Relaxed structures: P212121 BaSiO3(001) on F-43m InP(110)

4 cells of BaSiO3(001) on 4 of InP(110), with [110] along [1-1-2]; the film is strained by +0.5% and −4.4% in the plane and +2.0% along its normal. The learned potential PET-MAD placed the film on the substrate, for up to three pairs of terminations. DFT then relaxed up to 6 Å on each side of the interface, with the rest of the substrate held and the rest of the film rigid, and the same atoms of each slab alone.

The strained slab of P212121 BaSiO3(001) alone (24 Ba, 72 O and 24 Si atoms), relaxed in r2SCAN+rVV10:
120
Lattice="4.162 5.886 0 -12.4861 5.886 0 0 0 30.24" pbc="T T F"
O 0.362 0.521 6.695
O -5.881 3.464 6.695
O -0.678 4.936 6.695
O -6.922 7.879 6.695
Ba -1.687 2.327 7.028
Ba -7.93 5.27 7.028
Ba -2.727 6.742 7.028
Ba -8.97 9.684 7.028
O -3.361 4.141 7.661
O 1.841 5.612 7.662
O -9.605 7.084 7.661
O -4.402 8.556 7.661
Si -4.945 4.023 7.842
Si 0.258 5.495 7.842
Si -11.188 6.966 7.842
Si -5.985 8.438 7.842
O 0.852 2.657 8.223
O -5.392 5.6 8.222
O -0.189 7.072 8.223
O -6.432 10.015 8.223
O -5.261 3.303 9.329
O -0.059 4.774 9.329
O -11.505 6.246 9.329
O -6.302 7.717 9.329
Si 0.198 3.167 9.667
Si -6.045 6.11 9.667
Si -0.842 7.582 9.667
Si -7.085 10.525 9.667
O -1.237 2.466 9.811
O -7.48 5.409 9.811
O -2.277 6.881 9.811
O -8.521 9.824 9.811
Ba -2.927 4.412 10.556
Ba 2.275 5.884 10.556
Ba -9.17 7.355 10.556
Ba -3.968 8.826 10.556
O 1.192 3.102 10.914
O -5.051 6.045 10.914
O 0.152 7.517 10.914
O -6.091 10.46 10.914
O -1.923 4.548 12.99
O 3.28 6.02 12.99
O -8.166 7.491 12.99
O -2.963 8.963 12.99
Ba 0.224 2.754 13.319
Ba -6.019 5.697 13.319
Ba -0.817 7.168 13.319
Ba -7.06 10.111 13.319
O -4.365 3.853 13.995
O 0.837 5.324 13.995
O -10.609 6.796 13.995
O -5.406 8.267 13.995
Si -2.792 3.986 14.205
Si 2.411 5.458 14.205
Si -9.035 6.929 14.205
Si -3.832 8.401 14.205
O -2.321 2.434 14.584
O -8.564 5.377 14.584
O -3.361 6.848 14.584
O -9.604 9.791 14.584
O -2.442 4.74 15.651
O 2.76 6.212 15.651
O -8.686 7.683 15.651
O -3.483 9.155 15.651
Si -1.701 1.918 16.042
Si -7.944 4.861 16.042
Si -2.741 6.333 16.042
Si -8.984 9.276 16.042
O -0.304 2.647 16.287
O -6.547 5.59 16.287
O -1.344 7.062 16.287
O -7.587 10.005 16.287
Ba -4.826 3.635 16.918
Ba 0.377 5.106 16.918
Ba -11.069 6.578 16.918
Ba -5.866 8.049 16.918
O -2.73 1.909 17.261
O -8.973 4.851 17.261
O -3.771 6.323 17.261
O -10.014 9.266 17.261
O -5.803 3.482 19.329
O -0.6 4.953 19.329
O -12.046 6.425 19.329
O -6.843 7.896 19.329
Ba -1.742 2.316 19.676
Ba -7.985 5.259 19.676
Ba -2.783 6.731 19.676
Ba -9.026 9.674 19.676
O -3.38 4.151 20.443
O 1.823 5.622 20.443
O -9.623 7.093 20.443
O -4.42 8.565 20.443
Si -4.973 4.037 20.573
Si 0.23 5.509 20.573
Si -11.216 6.98 20.573
Si -6.013 8.452 20.573
O 0.772 2.646 20.902
O -5.471 5.589 20.902
O -0.268 7.061 20.902
O -6.512 10.004 20.902
O -5.348 3.283 22.008
O -0.145 4.755 22.008
O -11.591 6.226 22.008
O -6.388 7.698 22.008
Si 0.196 3.158 22.401
Si -6.047 6.101 22.401
Si -0.845 7.572 22.401
Si -7.088 10.515 22.401
O -1.221 2.453 22.621
O -7.464 5.396 22.621
O -2.262 6.867 22.621
O -8.505 9.81 22.621
Ba -2.959 4.393 23.22
Ba 2.244 5.865 23.22
Ba -9.202 7.336 23.22
Ba -4 8.808 23.22
O 1.299 3.155 23.533
O -4.944 6.098 23.533
O 0.259 7.57 23.533
O -5.984 10.513 23.533
